Relaxed structures: Imma SiB3(010) on I-42d CuGaS2(103)

2 cells of SiB3(010) on 2 of CuGaS2(103), with [10-1] along [3-1-1]; the film is strained by +2.7% and −5.0% in the plane and +0.5% along its normal. The learned potential PET-MAD placed the film on the substrate, for up to three pairs of terminations. DFT then relaxed up to 6 Å on each side of the interface, with the rest of the substrate held and the rest of the film rigid, and the same atoms of each slab alone.

The interface (B192Cu32Ga32S64Si64), relaxed in r2SCAN+rVV10:
384
Lattice="2.6528 9.5236 0 -10.611 0 0 0 0 61.44" pbc="T T F"
S -6.935 8.848 6.7
S -1.63 8.848 6.7
Cu -8.079 0.661 7.327
Cu -2.773 0.661 7.327
S -6.723 5.256 7.318
S -1.418 5.256 7.318
Cu -5.733 7.234 7.72
Cu -0.427 7.234 7.72
Ga -5.716 3.707 8.404
Ga -0.41 3.707 8.404
S -6.577 1.616 8.486
S -1.271 1.616 8.486
Ga -7.889 9.225 8.676
Ga -2.584 9.225 8.676
S -3.973 7.414 9.107
S 1.332 7.414 9.107
Cu -7.764 5.596 9.313
Cu -2.459 5.596 9.313
S -9.286 3.845 9.844
S -3.98 3.845 9.844
Cu -8.031 1.969 10.245
Cu -2.725 1.969 10.245
S -9.305 0.111 10.592
S -4 0.111 10.592
Ga -5.286 7.828 10.93
Ga 0.02 7.828 10.93
S -6.65 6.007 11.292
S -1.345 6.007 11.292
Ga -5.303 4.203 11.697
Ga 0.003 4.203 11.697
S -6.632 2.358 12.04
S -1.326 2.358 12.04
Cu -5.306 0.533 12.405
Cu 0 0.533 12.405
S -3.977 8.23 12.77
S 1.329 8.23 12.77
Cu -7.958 6.403 13.134
Cu -2.653 6.403 13.134
S -9.285 4.579 13.5
S -3.979 4.579 13.5
Ga -7.958 2.75 13.863
Ga -2.653 2.75 13.863
S -9.287 0.923 14.227
S -3.982 0.923 14.227
Ga -5.306 8.62 14.591
Ga 0 8.62 14.591
S -6.632 6.791 14.954
S -1.326 6.791 14.954
Cu -5.305 4.967 15.32
Cu 0 4.967 15.32
S -6.629 3.14 15.684
S -1.324 3.14 15.684
Cu -5.306 1.313 16.048
Cu 0 1.313 16.048
S -3.979 9.012 16.414
S 1.326 9.012 16.414
Ga -7.958 7.183 16.777
Ga -2.653 7.183 16.777
S -3.982 5.357 17.141
S 1.324 5.357 17.141
Ga -7.958 3.53 17.505
Ga -2.653 3.53 17.505
S -9.285 1.701 17.868
S -3.979 1.701 17.868
Cu -5.306 9.4 18.234
Cu 0 9.4 18.234
S -6.629 7.573 18.598
S -1.324 7.573 18.598
Cu -5.306 5.747 18.963
Cu 0 5.747 18.963
S -6.632 3.922 19.328
S -1.326 3.922 19.328
Ga -5.306 2.093 19.691
Ga 0 2.093 19.691
S -6.634 0.267 20.055
S -1.329 0.267 20.055
Ga -7.958 7.963 20.42
Ga -2.653 7.963 20.42
S -3.979 6.135 20.783
S 1.326 6.135 20.783
Cu -7.958 4.31 21.148
Cu -2.653 4.31 21.148
S -9.282 2.483 21.512
S -3.977 2.483 21.512
Cu -7.958 0.657 21.877
Cu -2.653 0.657 21.877
S -6.632 8.356 22.242
S -1.326 8.356 22.242
Ga -5.306 6.527 22.605
Ga 0 6.527 22.605
S -6.634 4.7 22.97
S -1.329 4.7 22.97
Ga -5.306 2.873 23.334
Ga 0 2.873 23.334
S -6.632 1.045 23.697
S -1.326 1.045 23.697
Cu -7.964 8.751 24.044
Cu -2.639 8.738 24.102
S 1.352 6.919 24.414
S -3.998 6.919 24.47
Cu -2.6 5.136 24.841
Cu -7.874 5.137 24.862
S -9.215 3.284 25.079
S -3.951 3.288 25.106
Ga -7.942 1.439 25.519
Ga -2.717 1.384 25.472
S -6.653 9.144 25.85
S -1.334 9.095 25.962
Ga -5.32 7.314 26.303
Ga 0.091 7.279 26.281
Cu -0.113 3.59 26.711
S -1.291 5.526 26.683
Cu -5.442 3.805 26.77
S -6.754 5.622 26.811
S -1.394 1.763 27.248
S -6.482 1.858 27.247
Cu 2.554 9.451 27.749
Cu -5.153 0.1 27.908
S -3.731 7.745 28.035
S 1.172 7.658 28.228
S -3.848 4.279 28.376
S -9.253 3.86 28.49
Ga -7.977 5.97 28.926
Ga -1.766 6.158 28.958
Ga -7.69 2.179 29.135
S -6.212 9.35 29.1
Ga -2.375 2.668 29.224
Si -0.188 3.141 29.879
Si -4.862 7.64 29.919
Si 0.132 0.757 30.135
Si -4.466 5.34 30.084
S -4.645 0.381 30.205
Si -3.154 1.582 31.217
Si -7.621 5.929 31.381
Si -0.947 6.941 31.403
Si -7.509 2.217 31.451
B -0.036 3.651 31.748
B -4.223 8.332 31.708
B 2.189 9.274 31.706
B -4.458 4.506 31.8
B -2.82 9.385 31.833
B 0.715 8.186 31.892
B -5.892 3.385 31.985
B -9.241 4.738 32.004
B -8.207 7.649 32.244
B -1.967 0.382 32.331
B -7.058 0.461 32.272
B -4.172 2.896 32.311
B -0.327 5.257 32.3
B -2.637 7.723 32.311
B -9.137 3.045 32.401
B -6.004 5.092 32.389
B -1.356 3.985 33.027
B -7.179 8.899 33.035
B -0.426 0.871 33.093
B -0.104 2.501 33.089
B -3.171 4.174 33.057
B -4.459 5.634 33.133
B -4.174 7.247 33.102
B -5.405 8.726 33.051
B -5.683 0.84 33.305
B -1.854 8.941 33.328
B -5.458 2.454 33.39
B 0.948 5.654 33.413
B 1.093 7.283 33.352
B -0.126 8.746 33.366
B -6.717 3.94 33.483
B -8.429 4.196 33.495
B -7.179 0.376 34.066
B -1.79 0.446 34.142
B -3.991 2.994 34.106
B -0.546 5.142 34.105
B -8.024 7.747 34.077
B -2.8 7.689 34.123
B -9.404 2.939 34.192
B -5.761 5.188 34.213
B -0.439 3.466 34.564
B -4.116 4.665 34.586
B -4.433 8.233 34.564
B 2.495 9.415 34.561
B -5.554 3.562 34.739
B 1.014 8.353 34.705
B -2.953 9.312 34.682
B 1.011 4.556 34.753
Si -8.279 1.662 35.167
Si -2.89 1.706 35.168
Si -1.676 6.433 35.156
Si -6.907 6.462 35.173
Si -9.766 0.11 36.38
Si -4.973 0.702 36.379
Si -6.221 2.665 36.377
Si -1.43 3.263 36.379
Si -3.135 4.872 36.38
Si -8.953 5.464 36.379
Si 0.41 7.426 36.377
Si -5.409 8.025 36.379
Si -8.253 1.711 37.584
Si -2.946 1.662 37.583
Si -6.925 6.424 37.583
Si -1.621 6.473 37.584
B -5.649 3.505 38.115
B -0.375 3.531 38.105
B -4.189 4.605 38.105
B 1.084 4.632 38.116
B -4.354 8.293 38.105
B 0.983 8.267 38.115
B -2.895 9.393 38.116
B 2.443 9.367 38.105
B -1.825 0.387 38.59
B -9.373 2.988 38.59
B -5.804 5.149 38.59
B -2.741 7.75 38.59
B -7.148 0.42 38.661
B -4.051 2.953 38.659
B -0.517 5.182 38.661
B -8.03 7.714 38.659
B -0.398 0.874 39.507
B -0.184 2.498 39.507
B -6.713 3.954 39.511
B -1.407 3.953 39.549
B -8.463 4.182 39.512
B -3.158 4.181 39.548
B -4.377 5.636 39.507
B -4.163 7.26 39.507
B -5.387 8.714 39.549
B -0.081 8.716 39.511
B -7.137 8.943 39.548
B -1.832 8.943 39.512
B -5.705 0.875 39.554
B -5.491 2.498 39.552
B 0.927 5.636 39.554
B 1.141 7.26 39.552
B -1.843 0.419 40.4
B -9.354 2.955 40.401
B -5.822 5.181 40.4
B -2.722 7.717 40.401
B -7.132 0.386 40.472
B -4.066 2.987 40.47
B -0.5 5.147 40.472
B -8.046 7.749 40.47
B -0.343 3.502 40.945
B -4.221 4.631 40.945
B -4.322 8.264 40.945
B 2.41 9.393 40.945
B -5.681 3.53 40.956
B 1.115 4.606 40.958
B 0.951 8.291 40.956
B -2.864 9.368 40.958
Si -8.249 1.664 41.476
Si -2.947 1.711 41.475
Si -1.618 6.426 41.476
Si -6.926 6.473 41.475
Si -4.461 0.11 42.684
Si -10.279 0.702 42.684
Si -0.916 2.665 42.682
Si -6.736 3.263 42.683
Si -8.44 4.872 42.684
Si -3.647 5.464 42.684
Si -4.895 7.426 42.682
Si -0.104 8.025 42.683
Si -8.251 1.662 43.887
Si -2.948 1.711 43.888
Si -1.619 6.424 43.887
Si -6.927 6.473 43.888
B -5.681 3.531 44.41
B -0.344 3.505 44.419
B -4.221 4.632 44.42
B 1.116 4.605 44.409
B -4.323 8.267 44.419
B 0.951 8.293 44.41
B -2.863 9.367 44.409
B 2.411 9.393 44.42
B -7.13 0.387 44.894
B -4.068 2.988 44.895
B -0.498 5.149 44.894
B -8.047 7.75 44.895
B -1.843 0.42 44.966
B -9.357 2.953 44.964
B -5.822 5.182 44.966
B -2.725 7.714 44.964
B -5.704 0.874 45.812
B -5.49 2.498 45.811
B -1.408 3.954 45.815
B -3.158 4.182 45.817
B 0.928 5.636 45.812
B 1.142 7.26 45.811
B -5.387 8.716 45.815
B -7.137 8.943 45.817
B -0.399 0.875 45.858
B -0.185 2.498 45.857
B -6.713 3.953 45.853
B -8.464 4.181 45.852
B -4.378 5.636 45.858
B -4.164 7.26 45.857
B -0.081 8.714 45.853
B -1.832 8.943 45.852
B -7.148 0.419 46.705
B -4.048 2.955 46.705
B -0.517 5.181 46.705
B -8.027 7.717 46.705
B -1.826 0.386 46.776
B -9.372 2.987 46.774
B -5.805 5.147 46.776
B -2.74 7.749 46.774
B -5.648 3.502 47.25
B 1.084 4.631 47.249
B 0.984 8.264 47.25
B -2.895 9.393 47.249
B -0.376 3.53 47.26
B -4.19 4.606 47.262
B -4.355 8.291 47.26
B 2.442 9.368 47.262
Si -8.252 1.711 47.779
Si -2.944 1.664 47.78
Si -6.923 6.426 47.78
Si -1.621 6.473 47.779
Si -9.766 0.11 48.988
Si -4.973 0.702 48.988
Si -6.221 2.665 48.986
Si -1.43 3.263 48.988
Si -3.135 4.872 48.988
Si -8.953 5.464 48.988
Si 0.411 7.426 48.986
Si -5.409 8.025 48.988
Si -2.958 1.629 50.187
Si -8.245 1.746 50.188
Si -6.937 6.391 50.187
Si -1.613 6.507 50.188
B -4.235 4.548 50.647
B 2.397 9.309 50.647
B -0.339 3.588 50.651
B -4.318 8.35 50.651
B -5.673 3.464 50.761
B 1.098 4.672 50.762
B 0.959 8.226 50.761
B -2.881 9.434 50.762
B -1.833 0.363 51.206
B -7.146 0.457 51.249
B -4.062 2.916 51.249
B -9.374 3.012 51.21
B -5.812 5.125 51.206
B -0.514 5.219 51.249
B -8.041 7.678 51.249
B -2.742 7.774 51.21
B -0.358 0.867 51.987
B -0.237 2.507 51.989
B -1.429 3.944 52.01
B -3.148 4.193 52.008
B -4.337 5.629 51.987
B -4.216 7.268 51.989
B -5.408 8.706 52.01
B -7.127 8.954 52.008
B -5.767 0.88 52.248
B -5.441 2.495 52.248
B -6.672 3.96 52.236
B -8.514 4.179 52.236
B 0.865 5.642 52.248
B 1.191 7.257 52.248
B -0.04 8.722 52.236
B -1.882 8.941 52.236
B -1.69 0.463 53.031
B -9.518 2.915 53.033
B -5.669 5.225 53.031
B -2.886 7.676 53.033
B -7.272 0.353 53.065
B -3.935 3.02 53.063
B -0.64 5.115 53.065
B -7.914 7.782 53.063
B -0.567 3.405 53.481
B -4.009 4.73 53.478
B -4.546 8.167 53.481
B 2.623 9.492 53.478
B -5.526 3.566 53.653
B 0.953 4.571 53.65
B 1.106 8.327 53.653
B -3.026 9.333 53.65
Si -8.837 1.275 53.921
Si -2.36 2.109 53.92
Si -2.205 6.037 53.921
Si -6.339 6.871 53.92
Si -4.066 0.394 54.798
Si -7.133 2.968 54.801
Si -8.045 5.156 54.798
Si -0.501 7.73 54.801
